Relaxed structures: RuB

In RuB, one Ru atom in 18 was replaced by Co, Ni or Ag. All runs used one cell of 36 atoms, in which the atoms and the lattice relaxed.

RuB (P-6m2), relaxed in r2SCAN+rVV10:
{"group": "P-6m2", "cell": {"a": 2.851, "c": 2.841}, "sites": [["B", "1c", "1/3", "2/3", 0], ["Ru", "1b", 0, 0, 0.5]]}

Co substituting for Ru in RuB (P-6m2), 1 in 18, relaxed in r2SCAN:
{"group": "R3m", "cell": {"a": 8.561, "c": 16.966}, "sites": [["B", "9b", 0.1099, 0.2198, 0.9181], ["B", "9b", 0.11, 0.2199, 0.0816], ["B", "9b", 0.1104, 0.5552, 0.4169], ["B", "9b", 0.1105, 0.5553, 0.2504], ["B", "9b", 0.111, 0.222, 0.4168], ["B", "9b", 0.111, 0.2221, 0.2496], ["Co", "3a", 0, 0, 0.9999], ["Ru", "3a", 0, 0, 0.164], ["Ru", "3a", 0, 0, 0.3325], ["Ru", "3a", 0, 0, 0.5001], ["Ru", "3a", 0, 0, 0.6676], ["Ru", "3a", 0, 0, 0.8359], ["Ru", "18c", 0.0001, 0.3324, 0], ["Ru", "18c", 0.0004, 0.3335, 0.8333]]}

Co substituting for Ru in RuB (P-6m2), 1 in 18, relaxed in PBEsol:
{"group": "R3m", "cell": {"a": 8.509, "c": 16.939}, "sites": [["B", "9b", 0.1098, 0.2196, 0.9182], ["B", "9b", 0.1098, 0.2197, 0.0815], ["B", "9b", 0.1106, 0.5553, 0.4169], ["B", "9b", 0.1106, 0.5553, 0.2503], ["B", "9b", 0.1111, 0.2221, 0.4168], ["B", "9b", 0.1111, 0.2221, 0.2496], ["Co", "3a", 0, 0, 0.9999], ["Ru", "3a", 0, 0, 0.1643], ["Ru", "3a", 0, 0, 0.3326], ["Ru", "3a", 0, 0, 0.5001], ["Ru", "3a", 0, 0, 0.6675], ["Ru", "3a", 0, 0, 0.8356], ["Ru", "18c", 0, 0.3324, 0], ["Ru", "18c", 0.0004, 0.3335, 0.8333]]}

Co substituting for Ru in RuB (P-6m2), 1 in 18, relaxed in r2SCAN+rVV10:
{"group": "R3m", "cell": {"a": 8.542, "c": 16.949}, "sites": [["B", "9b", 0.1099, 0.2198, 0.9181], ["B", "9b", 0.1099, 0.2198, 0.0815], ["B", "9b", 0.1105, 0.5552, 0.4169], ["B", "9b", 0.1106, 0.5553, 0.2504], ["B", "9b", 0.111, 0.222, 0.4168], ["B", "9b", 0.111, 0.2221, 0.2496], ["Co", "3a", 0, 0, 0.9999], ["Ru", "3a", 0, 0, 0.164], ["Ru", "3a", 0, 0, 0.3325], ["Ru", "3a", 0, 0, 0.5001], ["Ru", "3a", 0, 0, 0.6676], ["Ru", "3a", 0, 0, 0.8359], ["Ru", "18c", 0.0001, 0.3324, 0], ["Ru", "18c", 0.0004, 0.3335, 0.8333]]}

Ni substituting for Ru in RuB (P-6m2), 1 in 18, relaxed in r2SCAN:
{"group": "R3m", "cell": {"a": 8.584, "c": 16.934}, "sites": [["B", "9b", 0.1089, 0.5545, 0.7489], ["B", "9b", 0.109, 0.5545, 0.5842], ["B", "9b", 0.1106, 0.5553, 0.4168], ["B", "9b", 0.1108, 0.2216, 0.4165], ["B", "9b", 0.1109, 0.5555, 0.2508], ["B", "9b", 0.111, 0.2219, 0.2495], ["Ni", "3a", 0, 0, 0], ["Ru", "3a", 0, 0, 0.1631], ["Ru", "3a", 0, 0, 0.3321], ["Ru", "3a", 0, 0, 0.5001], ["Ru", "3a", 0, 0, 0.6679], ["Ru", "3a", 0, 0, 0.8368], ["Ru", "18c", 0, 0.3334, 0.8333], ["Ru", "18c", 0.0003, 0.3324, 0]]}

Ni substituting for Ru in RuB (P-6m2), 1 in 18, relaxed in PBEsol:
{"group": "R3m", "cell": {"a": 8.53, "c": 16.912}, "sites": [["B", "9b", 0.1097, 0.5548, 0.7487], ["B", "9b", 0.1097, 0.5549, 0.5843], ["B", "9b", 0.1108, 0.5554, 0.4168], ["B", "9b", 0.1109, 0.2217, 0.4166], ["B", "9b", 0.1109, 0.2218, 0.2496], ["B", "9b", 0.1109, 0.5555, 0.2507], ["Ni", "3a", 0, 0, 0], ["Ru", "3a", 0, 0, 0.1635], ["Ru", "3a", 0, 0, 0.3323], ["Ru", "3a", 0, 0, 0.5001], ["Ru", "3a", 0, 0, 0.6677], ["Ru", "3a", 0, 0, 0.8364], ["Ru", "18c", 0.0001, 0.3334, 0.8333], ["Ru", "18c", 0.0002, 0.3326, 0]]}

Ni substituting for Ru in RuB (P-6m2), 1 in 18, relaxed in r2SCAN+rVV10:
{"group": "R3m", "cell": {"a": 8.564, "c": 16.917}, "sites": [["B", "9b", 0.1091, 0.5545, 0.7488], ["B", "9b", 0.1091, 0.5546, 0.5842], ["B", "9b", 0.1107, 0.5553, 0.4168], ["B", "9b", 0.1108, 0.2216, 0.4165], ["B", "9b", 0.1109, 0.2219, 0.2495], ["B", "9b", 0.1109, 0.5555, 0.2508], ["Ni", "3a", 0, 0, 0], ["Ru", "3a", 0, 0, 0.1631], ["Ru", "3a", 0, 0, 0.3321], ["Ru", "3a", 0, 0, 0.5001], ["Ru", "3a", 0, 0, 0.6679], ["Ru", "3a", 0, 0, 0.8367], ["Ru", "18c", 0, 0.3334, 0.8333], ["Ru", "18c", 0.0002, 0.3324, 0]]}

Ag substituting for Ru in RuB (P-6m2), 1 in 18, relaxed in r2SCAN:
{"group": "R3m", "cell": {"a": 8.652, "c": 16.972}, "sites": [["Ag", "3a", 0, 0, 0.0002], ["B", "9b", 0.0937, 0.5468, 0.581], ["B", "9b", 0.0942, 0.5471, 0.7526], ["B", "9b", 0.1101, 0.2201, 0.4158], ["B", "9b", 0.1105, 0.2209, 0.5845], ["B", "9b", 0.1106, 0.2212, 0.2493], ["B", "9b", 0.1106, 0.2213, 0.7501], ["Ru", "3a", 0, 0, 0.1639], ["Ru", "3a", 0, 0, 0.332], ["Ru", "3a", 0, 0, 0.5], ["Ru", "3a", 0, 0, 0.6677], ["Ru", "3a", 0, 0, 0.836], ["Ru", "18c", 0.0005, 0.3327, 0.3334], ["Ru", "18c", 0.0007, 0.3322, 0.5]]}

Ag substituting for Ru in RuB (P-6m2), 1 in 18, relaxed in PBEsol:
{"group": "R3m", "cell": {"a": 8.596, "c": 16.943}, "sites": [["Ag", "3a", 0, 0, 0.0002], ["B", "9b", 0.0948, 0.5474, 0.5813], ["B", "9b", 0.0952, 0.5476, 0.7522], ["B", "9b", 0.1101, 0.2202, 0.416], ["B", "9b", 0.1105, 0.221, 0.5844], ["B", "9b", 0.1105, 0.221, 0.2493], ["B", "9b", 0.1106, 0.2212, 0.7502], ["Ru", "3a", 0, 0, 0.1639], ["Ru", "3a", 0, 0, 0.3321], ["Ru", "3a", 0, 0, 0.5], ["Ru", "3a", 0, 0, 0.6677], ["Ru", "3a", 0, 0, 0.836], ["Ru", "18c", 0.0005, 0.3347, 0], ["Ru", "18c", 0.0007, 0.3323, 0.5]]}

Ag substituting for Ru in RuB (P-6m2), 1 in 18, relaxed in r2SCAN+rVV10:
{"group": "R3m", "cell": {"a": 8.631, "c": 16.954}, "sites": [["Ag", "3a", 0, 0, 0.0002], ["B", "9b", 0.094, 0.547, 0.5811], ["B", "9b", 0.0945, 0.5472, 0.7525], ["B", "9b", 0.1101, 0.2201, 0.4158], ["B", "9b", 0.1105, 0.221, 0.5845], ["B", "9b", 0.1106, 0.2212, 0.2493], ["B", "9b", 0.1107, 0.2213, 0.7501], ["Ru", "3a", 0, 0, 0.1638], ["Ru", "3a", 0, 0, 0.332], ["Ru", "3a", 0, 0, 0.5], ["Ru", "3a", 0, 0, 0.6677], ["Ru", "3a", 0, 0, 0.8361], ["Ru", "18c", 0.0005, 0.3327, 0.3334], ["Ru", "18c", 0.0007, 0.3322, 0.5]]}
